Relaxed structures from a DFT study of Mg substituting for Ni at the Σ3 (112)[1-10] symmetric tilt grain boundary in CsCl-type NiAl

They can include metastable forms and reference structures, such as a clean host or a free molecule. Learned potentials proposed many of the starting structures, and made any amorphous part.

A periodic cell (Al64MgNi63), relaxed in r2SCAN:
128
Lattice="11.455 0 0 0 11.455 0 0 0 11.455" pbc="T T T"
Ni 2.828 0 0
Ni 5.726 0 0.001
Ni 8.624 0.001 0.001
Mg 11.453 0 0.001
Ni 11.454 2.831 0.001
Ni 2.874 2.876 0.001
Ni 5.726 2.866 0.001
Ni 8.577 2.876 0.001
Ni 2.864 5.728 0
Ni 5.726 5.728 0.001
Ni 8.588 5.728 0.001
Ni 11.454 5.728 0.001
Ni 2.875 8.58 0.001
Ni 5.727 8.59 0.001
Ni 8.578 8.579 0.001
Ni 11.454 8.625 0.001
Al 4.302 1.434 1.435
Al 7.15 1.434 1.435
Al 1.433 4.304 1.435
Al 4.299 4.301 1.433
Al 7.153 4.301 1.433
Al 10.02 4.304 1.435
Al 1.432 7.152 1.435
Al 4.299 7.155 1.433
Al 7.153 7.155 1.433
Al 10.02 7.152 1.435
Al 4.302 10.022 1.435
Al 7.15 10.022 1.435
Al 1.508 1.51 1.51
Al 9.944 1.51 1.511
Al 1.508 9.946 1.511
Al 9.944 9.946 1.511
Ni 11.453 0 2.831
Ni 2.875 0 2.878
Ni 5.726 0 2.867
Ni 8.577 0 2.878
Ni -0.001 2.877 2.877
Ni 2.897 2.899 2.899
Ni 5.726 2.87 2.871
Ni 8.555 2.898 2.899
Ni 2.869 5.728 2.871
Ni 5.726 5.728 2.864
Ni 8.584 5.728 2.871
Ni 11.453 5.728 2.866
Ni 2.897 8.558 2.899
Ni 5.726 8.585 2.87
Ni 8.555 8.558 2.899
Ni 11.453 8.579 2.878
Al 1.432 1.434 4.305
Al 4.299 1.432 4.301
Al 7.153 1.432 4.301
Al 10.02 1.434 4.305
Al 1.43 4.301 4.302
Al 4.304 4.305 4.306
Al 7.148 4.306 4.306
Al 10.022 4.301 4.302
Al 1.431 7.155 4.302
Al 4.304 7.15 4.306
Al 7.148 7.15 4.306
Al 10.021 7.155 4.302
Al 1.432 10.022 4.305
Al 4.299 10.024 4.301
Al 7.153 10.024 4.301
Al 10.02 10.022 4.305
Ni 2.865 0.001 5.728
Ni 5.726 0 5.728
Ni 8.587 0 5.729
Ni 11.453 0 5.728
Ni 2.869 2.87 5.728
Ni 5.726 2.864 5.728
Ni 8.583 2.87 5.728
Ni 11.453 2.866 5.728
Ni 2.862 5.728 5.728
Ni 5.726 5.728 5.728
Ni 8.59 5.728 5.728
Ni 11.454 5.728 5.728
Ni 2.869 8.585 5.728
Ni 5.726 8.592 5.728
Ni 8.583 8.585 5.728
Ni 11.454 8.589 5.729
Al 1.432 1.434 7.152
Al 4.299 1.432 7.155
Al 7.153 1.432 7.155
Al 10.02 1.434 7.152
Al 1.431 4.301 7.155
Al 4.304 4.306 7.151
Al 7.148 4.306 7.151
Al 10.022 4.301 7.155
Al 1.43 7.155 7.155
Al 4.304 7.15 7.151
Al 7.148 7.15 7.151
Al 10.022 7.155 7.155
Al 1.432 10.022 7.152
Al 4.299 10.024 7.155
Al 7.153 10.024 7.155
Al 10.02 10.022 7.152
Ni 2.875 0.001 8.579
Ni 5.726 0 8.59
Ni 8.577 0 8.579
Ni 11.454 0 8.625
Ni 2.897 2.898 8.557
Ni 5.726 2.871 8.586
Ni 8.555 2.899 8.558
Ni 11.454 2.877 8.579
Ni 2.868 5.728 8.586
Ni 5.726 5.728 8.593
Ni 8.583 5.728 8.586
Ni 11.454 5.728 8.59
Ni 2.897 8.558 8.558
Ni 5.726 8.585 8.586
Ni 8.555 8.557 8.558
Ni 11.453 8.579 8.579
Al 1.508 1.51 9.946
Al 9.944 1.51 9.946
Al 1.508 9.946 9.946
Al 9.944 9.946 9.946
Al 4.302 1.434 10.022
Al 7.15 1.434 10.022
Al 1.432 4.304 10.022
Al 4.299 4.301 10.024
Al 7.153 4.301 10.024
Al 10.02 4.304 10.022
Al 1.432 7.152 10.022
Al 4.299 7.155 10.024
Al 7.153 7.155 10.024
Al 10.02 7.152 10.022
Al 4.302 10.022 10.022
Al 7.15 10.022 10.022

A periodic cell (Al88MgNi87), relaxed in r2SCAN with the first 24 atoms held:
176
Lattice="8.0999 4.9602 0 -8.0999 4.9602 0 0 0 25.9508" pbc="T T T"
Al -1.013 0.835 0
Ni -5.063 3.319 0
Ni -1.013 3.319 0
Ni 3.037 3.319 0
Al -5.063 5.794 0
Al -1.012 5.795 0
Al 3.037 5.795 0
Ni -1.012 8.279 0
Al -3.038 2.48 1.306
Al 1.012 2.48 1.306
Ni -7.088 4.926 1.26
Ni -3.038 4.926 1.26
Ni 1.012 4.926 1.26
Ni 5.063 4.926 1.26
Al -3.037 7.44 1.306
Al 1.012 7.44 1.306
Al -3.038 2.48 24.645
Al 1.012 2.48 24.645
Al -3.037 7.44 24.645
Al 1.012 7.44 24.645
Ni -7.088 4.926 24.691
Ni -3.038 4.926 24.691
Ni 1.012 4.926 24.691
Ni 5.063 4.926 24.691
Ni -1.013 1.648 2.348
Al -5.063 4.141 2.38
Al -1.013 4.14 2.377
Al 3.038 4.141 2.379
Ni -5.063 6.61 2.351
Ni -1.013 6.609 2.352
Ni 3.036 6.61 2.352
Al -1.012 9.099 2.379
Al 1.012 0.835 3.554
Ni -3.039 3.333 3.575
Ni 1.013 3.333 3.575
Ni 5.062 3.332 3.577
Al -3.039 5.797 3.556
Al 1.012 5.797 3.556
Al 5.062 5.796 3.554
Ni 1.012 8.292 3.578
Al -1.013 2.497 4.706
Al 3.037 2.503 4.718
Ni -5.065 4.988 4.726
Ni -1.013 4.982 4.721
Ni 3.038 4.988 4.726
Ni 7.087 4.979 4.724
Al -1.013 7.458 4.715
Al 3.036 7.463 4.719
Ni 1.01 1.692 5.867
Al -3.039 4.165 5.896
Al 1.012 4.165 5.896
Al 5.059 4.163 5.899
Ni -3.037 6.652 5.874
Ni 1.01 6.652 5.875
Ni 5.063 6.652 5.867
Al 1.015 9.124 5.899
Al -1.013 0.843 7.043
Al -5.064 5.812 7.05
Al 3.037 5.812 7.05
Ni -5.056 3.327 7.081
Ni -1.014 3.308 7.051
Ni 3.03 3.327 7.081
Al -1.013 5.811 7.053
Ni -1.013 8.281 7.071
Al -3.031 2.515 8.234
Al 1.004 2.515 8.234
Ni -7.086 4.992 8.219
Ni -3.037 4.991 8.216
Ni 1.011 4.992 8.216
Ni 5.059 4.992 8.219
Al -3.039 7.475 8.232
Al 1.012 7.476 8.232
Al -1.013 4.14 9.347
Ni -1.014 1.653 9.363
Al -5.059 4.169 9.4
Al 3.032 4.169 9.4
Ni -5.1 6.647 9.372
Ni -1.014 6.613 9.417
Ni 3.073 6.647 9.372
Al -1.013 9.126 9.38
Al -3.12 5.85 10.519
Al 1.094 5.851 10.52
Al 1.015 0.852 10.572
Ni -3.014 3.373 10.648
Ni 0.986 3.373 10.649
Ni 5.04 3.351 10.605
Al 5.059 5.811 10.573
Ni 1.034 8.312 10.606
Al -1.014 2.4 11.646
Al -1.012 7.629 11.646
Al 3.027 2.506 11.666
Ni -5.075 5.021 11.717
Ni 3.049 5.02 11.716
Ni 7.088 5.025 11.695
Al 3.046 7.466 11.667
Mg -1.013 5.061 11.916
Ni 1.013 1.638 12.97
Al 5.054 4.129 12.977
Ni -3.044 6.585 12.955
Ni 1.016 6.585 12.955
Ni 5.057 6.597 12.971
Al 1.019 9.089 12.977
Al -3.184 4.084 13.065
Al 1.157 4.085 13.066
Ni 7.086 4.99 14.215
Al -1.014 2.493 14.269
Al 3.043 2.464 14.3
Ni -5.104 4.993 14.274
Ni -1.014 4.95 14.348
Ni 3.077 4.993 14.274
Al -1.014 7.405 14.259
Al 3.028 7.424 14.3
Ni 5.071 3.309 15.324
Ni 1.001 8.27 15.325
Al 0.992 0.823 15.371
Ni -3.038 3.302 15.382
Ni 1.009 3.301 15.382
Al -3.051 5.782 15.372
Al 1.024 5.782 15.372
Al 5.081 5.783 15.372
Al -1.014 9.085 16.529
Ni -1.014 1.632 16.564
Al -5.074 4.121 16.555
Al -1.014 4.116 16.595
Al 3.047 4.121 16.555
Ni -5.075 6.584 16.573
Ni -1.014 6.593 16.558
Ni 3.047 6.584 16.573
Al -3.037 2.465 17.728
Al 1.01 2.465 17.728
Ni -7.098 4.943 17.719
Ni -3.048 4.946 17.725
Ni 1.022 4.946 17.725
Ni 5.071 4.943 17.719
Al -3.038 7.428 17.704
Al 1.011 7.428 17.704
Al -1.014 0.813 18.896
Ni -5.068 3.281 18.87
Ni -1.013 3.283 18.893
Ni 3.042 3.281 18.87
Al -5.07 5.77 18.898
Al -1.013 5.775 18.894
Al 3.043 5.77 18.898
Ni -1.013 8.245 18.853
Al 5.065 4.134 20.046
Al 1.008 9.094 20.046
Ni 1.009 1.662 20.084
Al -3.042 4.136 20.051
Al 1.015 4.136 20.051
Ni -3.041 6.622 20.069
Ni 1.013 6.622 20.069
Ni 5.063 6.622 20.084
Al -1.013 2.479 21.241
Al 3.038 2.479 21.233
Ni -5.067 4.964 21.224
Ni -1.014 4.966 21.222
Ni 3.04 4.964 21.224
Ni 7.086 4.964 21.224
Al -1.013 7.44 21.225
Al 3.035 7.44 21.233
Al 1.011 0.823 22.397
Ni -3.04 3.321 22.375
Ni 1.015 3.321 22.375
Ni 5.063 3.32 22.372
Al -3.039 5.784 22.393
Al 1.012 5.784 22.393
Al 5.062 5.783 22.397
Ni 1.011 8.28 22.372
Ni -1.013 1.643 23.605
Al -5.064 4.134 23.571
Al -1.013 4.135 23.57
Al 3.038 4.134 23.571
Ni -5.062 6.604 23.601
Ni -1.013 6.604 23.597
Ni 3.037 6.604 23.601
Al -1.013 9.093 23.57

A periodic cell (Al88MgNi87), relaxed in r2SCAN with the first 24 atoms held:
176
Lattice="8.0999 4.9602 0 -8.0999 4.9602 0 0 0 25.9508" pbc="T T T"
Al -1.013 0.835 0
Ni -5.063 3.319 0
Ni -1.013 3.319 0
Ni 3.037 3.319 0
Al -5.063 5.794 0
Al -1.012 5.795 0
Al 3.037 5.795 0
Ni -1.012 8.279 0
Al -3.038 2.48 1.306
Al 1.012 2.48 1.306
Ni -7.088 4.926 1.26
Ni -3.038 4.926 1.26
Ni 1.012 4.926 1.26
Ni 5.063 4.926 1.26
Al -3.037 7.44 1.306
Al 1.012 7.44 1.306
Al -3.038 2.48 24.645
Al 1.012 2.48 24.645
Al -3.037 7.44 24.645
Al 1.012 7.44 24.645
Ni -7.088 4.926 24.691
Ni -3.038 4.926 24.691
Ni 1.012 4.926 24.691
Ni 5.063 4.926 24.691
Ni -1.014 1.647 2.347
Ni 3.038 6.607 2.347
Al -5.064 4.139 2.376
Al -1.012 4.139 2.376
Al 3.037 4.138 2.38
Ni -5.064 6.608 2.35
Ni -1.012 6.608 2.35
Al -1.013 9.098 2.38
Al 1.009 0.834 3.555
Ni -3.037 3.326 3.567
Ni 1.012 3.332 3.576
Ni 5.062 3.326 3.58
Al -3.038 5.792 3.551
Al 1.014 5.794 3.555
Al 5.062 5.789 3.553
Ni 1.012 8.292 3.576
Al -1.013 2.493 4.71
Al 3.034 2.496 4.718
Ni -5.068 4.98 4.715
Ni -1.008 4.98 4.715
Ni 3.039 4.979 4.726
Ni 7.085 4.979 4.726
Al -1.011 7.456 4.718
Al 3.037 7.453 4.71
Ni 1.005 1.686 5.873
Al -3.038 4.146 5.869
Al 1.014 4.157 5.9
Al 5.062 4.15 5.902
Ni -3.038 6.637 5.865
Ni 1.019 6.647 5.873
Ni 5.062 6.634 5.866
Al 1.01 9.118 5.901
Al -5.07 5.799 7.042
Al -1.006 5.8 7.041
Al -1.014 0.835 7.054
Ni -5.058 3.306 7.062
Ni -1.018 3.307 7.063
Ni 3.034 3.31 7.086
Al 3.037 5.795 7.054
Ni -1.01 8.27 7.085
Ni -3.038 4.955 8.147
Al -3.038 2.487 8.225
Al 1.003 2.5 8.233
Ni -7.086 4.979 8.229
Ni 1.01 4.978 8.229
Ni 5.062 4.971 8.227
Al -3.038 7.461 8.228
Al 1.021 7.46 8.232
Ni -1.022 1.657 9.387
Al -5.053 4.152 9.379
Al -1.023 4.152 9.379
Al 3.038 4.156 9.401
Ni -5.076 6.621 9.372
Ni -1 6.622 9.371
Ni 3.045 6.617 9.386
Al -1.014 9.117 9.401
Al -3.038 5.761 10.421
Al 1.011 0.849 10.578
Ni -3.038 3.311 10.589
Ni 0.965 3.359 10.593
Al 1.012 5.809 10.578
Al 5.062 5.781 10.578
Ni 1.059 8.318 10.592
Ni 5.062 3.287 10.659
Al 2.934 2.547 11.627
Al -0.91 7.508 11.626
Al -1.019 2.496 11.662
Ni -5.017 5.035 11.687
Ni -1.058 5.036 11.688
Ni 3.023 5.019 11.712
Ni 7.102 5.019 11.712
Al 3.042 7.456 11.662
Ni 0.99 1.669 12.974
Al -3.038 3.96 12.975
Al 0.961 4.163 12.976
Al 5.062 4.202 12.975
Mg -3.038 6.489 12.975
Ni 1.031 6.628 12.974
Ni 5.06 6.574 12.974
Al 1.063 9.123 12.975
Ni 3.022 5.016 14.237
Ni 7.101 5.017 14.236
Al -1.02 2.494 14.288
Al 2.933 2.545 14.324
Ni -5.018 5.033 14.261
Ni -1.059 5.033 14.261
Al -0.91 7.506 14.324
Al 3.042 7.454 14.288
Ni 5.061 3.286 15.29
Al 1.011 0.847 15.372
Ni -3.039 3.31 15.361
Ni 0.964 3.357 15.358
Al 1.012 5.808 15.372
Al 5.062 5.78 15.372
Ni 1.058 8.318 15.357
Al -3.039 5.76 15.53
Al 3.038 4.155 16.548
Al -1.015 9.116 16.548
Ni -1.023 1.656 16.564
Al -5.053 4.151 16.571
Al -1.024 4.151 16.571
Ni -5.078 6.62 16.579
Ni -1 6.621 16.579
Ni 3.045 6.616 16.564
Al -3.039 2.487 17.725
Al 1.002 2.499 17.717
Ni -7.086 4.978 17.722
Ni 1.01 4.978 17.722
Ni 5.062 4.97 17.723
Al -3.038 7.46 17.721
Al 1.021 7.459 17.717
Ni -3.039 4.954 17.804
Al -1.014 0.834 18.896
Ni -5.058 3.306 18.888
Ni -1.019 3.306 18.888
Ni 3.034 3.309 18.865
Al -5.071 5.799 18.909
Al -1.006 5.799 18.908
Al 3.037 5.794 18.896
Ni -1.01 8.269 18.864
Al 5.062 4.149 20.048
Al 1.013 4.156 20.05
Al 1.01 9.116 20.05
Ni 1.004 1.685 20.077
Al -3.039 4.145 20.082
Ni -3.038 6.636 20.085
Ni 1.018 6.645 20.077
Ni 5.061 6.633 20.084
Al -1.014 2.492 21.241
Al 3.034 2.494 21.232
Ni -5.069 4.979 21.235
Ni -1.009 4.979 21.234
Ni 3.038 4.978 21.224
Ni 7.084 4.978 21.224
Al -1.011 7.455 21.232
Al 3.037 7.452 21.241
Al 1.009 0.833 22.396
Ni -3.038 3.324 22.383
Ni 1.012 3.331 22.374
Ni 5.062 3.325 22.37
Al -3.038 5.791 22.4
Al 1.015 5.794 22.396
Al 5.062 5.788 22.398
Ni 1.012 8.291 22.374
Ni -1.014 1.647 23.603
Al -5.064 4.138 23.575
Al -1.012 4.138 23.575
Al 3.037 4.138 23.571
Ni -5.064 6.608 23.601
Ni -1.012 6.608 23.6
Ni 3.038 6.607 23.604
Al -1.013 9.098 23.57

A periodic cell (Al88MgNi87), relaxed in r2SCAN with the first 24 atoms held:
176
Lattice="8.0999 4.9602 0 -8.0999 4.9602 0 0 0 25.9508" pbc="T T T"
Al -1.013 0.835 0
Ni -5.063 3.319 0
Ni -1.013 3.319 0
Ni 3.037 3.319 0
Al -5.063 5.794 0
Al -1.012 5.795 0
Al 3.037 5.795 0
Ni -1.012 8.279 0
Al -3.038 2.48 1.306
Al 1.012 2.48 1.306
Ni -7.088 4.926 1.26
Ni -3.038 4.926 1.26
Ni 1.012 4.926 1.26
Ni 5.063 4.926 1.26
Al -3.037 7.44 1.306
Al 1.012 7.44 1.306
Al -3.038 2.48 24.645
Al 1.012 2.48 24.645
Al -3.037 7.44 24.645
Al 1.012 7.44 24.645
Ni -7.088 4.926 24.691
Ni -3.038 4.926 24.691
Ni 1.012 4.926 24.691
Ni 5.063 4.926 24.691
Ni -5.065 6.605 2.345
Ni -1.012 6.605 2.345
Ni -1.014 1.645 2.352
Al -5.063 4.134 2.377
Al -1.013 4.134 2.377
Al 3.036 4.137 2.381
Ni 3.037 6.606 2.352
Al -1.011 9.098 2.381
Al -3.039 5.782 3.537
Al 1.011 0.829 3.557
Ni -3.038 3.317 3.579
Ni 1.007 3.326 3.58
Ni 5.062 3.322 3.574
Al 1.012 5.789 3.557
Al 5.061 5.786 3.559
Ni 1.018 8.287 3.58
Al -1.014 2.486 4.723
Al 3.032 2.49 4.71
Ni -5.058 4.972 4.716
Ni -1.019 4.972 4.717
Ni 3.035 4.972 4.732
Ni 7.088 4.972 4.732
Al 3.037 7.447 4.723
Al -1.009 7.45 4.71
Ni -3.039 6.619 5.821
Ni 1.016 1.678 5.877
Al -3.038 4.139 5.899
Al 1.003 4.149 5.899
Al 5.062 4.147 5.898
Ni 1.006 6.638 5.877
Ni 5.061 6.627 5.888
Al 1.02 9.109 5.899
Al -5.053 5.788 7.046
Al -1.024 5.788 7.046
Al -1.011 0.83 7.058
Ni -5.056 3.3 7.089
Ni -1.021 3.301 7.089
Ni 3.026 3.303 7.068
Al 3.033 5.789 7.058
Ni -1.002 8.263 7.068
Al -3.039 7.398 8.124
Al -3.039 2.474 8.245
Al 1.008 2.483 8.242
Ni -3.038 4.943 8.225
Ni -7.041 4.982 8.212
Ni 0.964 4.982 8.213
Al 1.015 7.443 8.242
Ni 5.061 4.932 8.259
Ni -1.004 1.643 9.395
Al -5.06 4.129 9.411
Al -1.017 4.129 9.411
Al 2.927 4.164 9.355
Ni -5.04 6.614 9.406
Ni -1.039 6.615 9.407
Ni 3.025 6.603 9.395
Al -0.904 9.125 9.356
Al 1.007 0.807 10.596
Ni -3.038 3.304 10.649
Ni 0.985 3.301 10.63
Mg 5.061 3.319 10.618
Al -3.039 5.672 10.594
Al 1.016 5.768 10.596
Al 5.062 5.893 10.592
Ni 1.038 8.259 10.631
Al 2.919 2.402 11.74
Al -1.012 2.451 11.693
Ni 3.07 4.936 11.709
Ni 7.054 4.936 11.709
Ni -5.069 4.951 11.718
Ni -1.007 4.951 11.718
Al -0.897 7.363 11.74
Al 3.035 7.412 11.693
Ni 0.97 1.636 13.017
Al -3.039 4.139 13.003
Al 1.008 4.132 12.992
Ni -3.041 6.628 12.957
Ni 1.05 6.595 13.016
Ni 5.06 6.616 12.993
Al 1.015 9.092 12.992
Al 5.062 4.164 13.117
Ni -5.065 5.04 14.246
Ni -1.013 5.041 14.247
Al -1.023 2.525 14.304
Al 3.044 2.525 14.318
Ni 3.016 5.042 14.255
Ni 7.107 5.043 14.254
Al -1.023 7.485 14.318
Al 3.043 7.485 14.305
Ni 1.008 3.348 15.349
Ni 1.013 8.309 15.349
Al 1.016 0.857 15.391
Ni -3.04 3.347 15.359
Ni 5.06 3.34 15.407
Al -3.039 5.814 15.376
Al 1.006 5.817 15.39
Al 5.061 5.818 15.391
Ni -1.011 1.674 16.578
Al -5.063 4.168 16.554
Al -1.015 4.168 16.554
Al 3.03 4.171 16.562
Ni -5.059 6.628 16.58
Ni -1.019 6.628 16.58
Ni 3.033 6.633 16.578
Al -1.008 9.131 16.562
Al -3.039 2.503 17.72
Al 1.013 2.507 17.719
Ni -7.083 4.985 17.733
Ni -3.039 4.979 17.73
Ni 1.007 4.985 17.733
Ni 5.062 4.98 17.737
Al -3.039 7.46 17.736
Al 1.01 7.468 17.719
Al -1.012 0.844 18.903
Ni -5.064 3.316 18.872
Ni -1.013 3.316 18.872
Ni 3.034 3.316 18.88
Al -5.062 5.803 18.904
Al -1.015 5.803 18.904
Al 3.034 5.804 18.903
Ni -1.011 8.276 18.88
Ni 1.012 1.689 20.081
Al -3.039 4.157 20.053
Al 1.01 4.161 20.054
Al 5.061 4.158 20.056
Ni -3.039 6.644 20.087
Ni 1.01 6.649 20.081
Ni 5.061 6.645 20.077
Al 1.013 9.121 20.054
Al -1.014 2.498 21.234
Al 3.036 2.498 21.238
Ni -5.062 4.983 21.228
Ni -1.016 4.983 21.228
Ni 3.035 4.983 21.227
Ni 7.087 4.983 21.227
Al -1.013 7.458 21.238
Al 3.037 7.458 21.234
Al 1.012 0.835 22.397
Ni -3.038 3.331 22.374
Ni 1.011 3.332 22.375
Ni 5.062 3.331 22.376
Al -3.038 5.794 22.399
Al 1.011 5.795 22.397
Al 5.062 5.795 22.396
Ni 1.013 8.292 22.375
Ni -1.013 1.649 23.601
Al -5.063 4.14 23.572
Al -1.013 4.139 23.572
Al 3.037 4.14 23.572
Ni -5.063 6.609 23.602
Ni -1.013 6.609 23.602
Ni 3.038 6.609 23.601
Al -1.013 9.1 23.572

A periodic cell (Al88MgNi87), relaxed in r2SCAN with the first 24 atoms held:
176
Lattice="8.0999 4.9602 0 -8.0999 4.9602 0 0 0 25.9508" pbc="T T T"
Al -1.013 0.835 0
Ni -5.063 3.319 0
Ni -1.013 3.319 0
Ni 3.037 3.319 0
Al -5.063 5.794 0
Al -1.012 5.795 0
Al 3.037 5.795 0
Ni -1.012 8.279 0
Al -3.038 2.48 1.306
Al 1.012 2.48 1.306
Ni -7.088 4.926 1.26
Ni -3.038 4.926 1.26
Ni 1.012 4.926 1.26
Ni 5.063 4.926 1.26
Al -3.037 7.44 1.306
Al 1.012 7.44 1.306
Al -3.038 2.48 24.645
Al 1.012 2.48 24.645
Al -3.037 7.44 24.645
Al 1.012 7.44 24.645
Ni -7.088 4.926 24.691
Ni -3.038 4.926 24.691
Ni 1.012 4.926 24.691
Ni 5.063 4.926 24.691
Ni -1.013 6.604 2.346
Ni -1.013 1.642 2.352
Al -5.063 4.143 2.38
Al -1.013 4.132 2.359
Al 3.037 4.143 2.38
Ni -5.067 6.613 2.353
Ni 3.041 6.613 2.353
Al -1.013 9.099 2.381
Al -3.044 5.8 3.548
Al 1.017 5.8 3.548
Al 1.012 0.837 3.559
Ni -3.032 3.333 3.571
Ni 1.006 3.334 3.572
Ni 5.059 3.336 3.581
Al 5.062 5.797 3.559
Ni 1.015 8.296 3.581
Al -1.013 2.496 4.717
Al 3.028 2.507 4.715
Ni -5.058 4.993 4.728
Ni -1.014 4.97 4.662
Ni 3.031 4.994 4.728
Ni 7.087 4.983 4.735
Al -1.013 7.465 4.71
Al 3.046 7.467 4.715
Ni 1.005 1.696 5.881
Al -3.027 4.167 5.892
Al 1.001 4.167 5.893
Al 5.059 4.17 5.901
Ni -3.049 6.659 5.859
Ni 1.023 6.659 5.859
Ni 5.068 6.656 5.882
Al 1.014 9.131 5.901
Al -1.013 5.764 6.93
Al -1.013 0.839 7.06
Ni -5.015 3.346 7.065
Ni -1.013 3.307 7.087
Ni 2.989 3.346 7.065
Al -5.065 5.812 7.058
Al 3.038 5.812 7.058
Ni -1.013 8.252 7.108
Al 1.013 2.501 8.25
Ni -7.076 4.989 8.233
Ni -3.012 5.002 8.243
Ni 0.987 5.002 8.244
Ni 5.051 4.989 8.234
Al -3.144 7.503 8.186
Al 1.119 7.504 8.186
Al -3.04 2.501 8.25
Ni -1.013 1.655 9.406
Al -1.013 4.038 9.426
Al -5.058 4.147 9.419
Al 3.033 4.147 9.42
Ni -5.076 6.608 9.406
Mg -1.013 6.611 9.385
Ni 3.05 6.606 9.407
Al -1.012 9.21 9.42
Al 1.012 0.829 10.603
Ni -3.048 3.307 10.641
Ni 1.023 3.307 10.641
Ni 5.087 3.296 10.621
Al 5.062 5.789 10.603
Ni 0.989 8.256 10.622
Al -3.128 5.751 10.669
Al 1.102 5.752 10.669
Al -1.013 2.495 11.697
Al 3.04 2.478 11.691
Ni -5.109 4.97 11.747
Ni -1.012 5.026 11.698
Ni 3.084 4.97 11.746
Ni 7.088 5.022 11.735
Al 3.034 7.439 11.691
Al -1.013 7.502 11.809
Ni 1.007 1.645 12.989
Al -3.037 4.127 13
Al 1.011 4.127 13
Al 5.061 4.13 13.004
Ni -3.038 6.605 13.021
Ni 1.009 6.606 13.02
Ni 5.064 6.606 12.99
Al 1.013 9.09 13.004
Ni -1.014 4.996 14.246
Al -1.014 2.482 14.302
Al 3.033 2.493 14.302
Ni -5.059 5.008 14.262
Ni 3.031 5.008 14.262
Ni 7.086 4.989 14.25
Al 3.039 7.453 14.302
Al -1.014 7.438 14.361
Al 1.011 0.829 15.377
Ni -3.036 3.318 15.351
Ni 1.008 3.318 15.351
Ni 5.054 3.321 15.359
Al -3.037 5.787 15.387
Al 1.01 5.788 15.387
Al 5.062 5.789 15.376
Ni 1.018 8.282 15.359
Ni -1.014 1.643 16.576
Al -5.061 4.142 16.556
Al -1.014 4.137 16.554
Al 3.034 4.142 16.556
Ni -5.064 6.606 16.575
Ni -1.014 6.594 16.6
Ni 3.037 6.606 16.575
Al -1.013 9.101 16.561
Al -3.038 2.481 17.717
Al 1.011 2.481 17.717
Ni -7.087 4.959 17.728
Ni -3.036 4.956 17.731
Ni 1.01 4.957 17.731
Ni 5.061 4.959 17.728
Al -3.041 7.441 17.722
Al 1.014 7.442 17.722
Al -1.013 0.823 18.9
Ni -5.06 3.296 18.872
Ni -1.013 3.295 18.875
Ni 3.034 3.296 18.872
Al -5.063 5.784 18.901
Al -1.014 5.782 18.91
Al 3.036 5.785 18.901
Ni -1.013 8.255 18.877
Ni 1.011 1.672 20.079
Al -3.038 4.144 20.054
Al 1.011 4.144 20.054
Al 5.06 4.145 20.052
Ni -3.04 6.633 20.083
Ni 1.013 6.633 20.083
Ni 5.062 6.632 20.079
Al 1.013 9.105 20.052
Al -1.013 2.486 21.235
Al 3.036 2.488 21.235
Ni -5.063 4.973 21.227
Ni -1.013 4.969 21.23
Ni 3.036 4.972 21.227
Ni 7.086 4.97 21.224
Al -1.013 7.446 21.237
Al 3.038 7.448 21.235
Al 1.011 0.828 22.396
Ni -3.038 3.325 22.375
Ni 1.012 3.324 22.375
Ni 5.061 3.325 22.374
Al -3.038 5.788 22.398
Al 1.012 5.788 22.398
Al 5.062 5.788 22.396
Ni 1.013 8.285 22.374
Ni -1.013 1.645 23.602
Al -5.063 4.136 23.572
Al -1.013 4.136 23.573
Al 3.037 4.136 23.572
Ni -5.063 6.606 23.602
Ni -1.013 6.605 23.602
Ni 3.038 6.606 23.601
Al -1.013 9.096 23.571
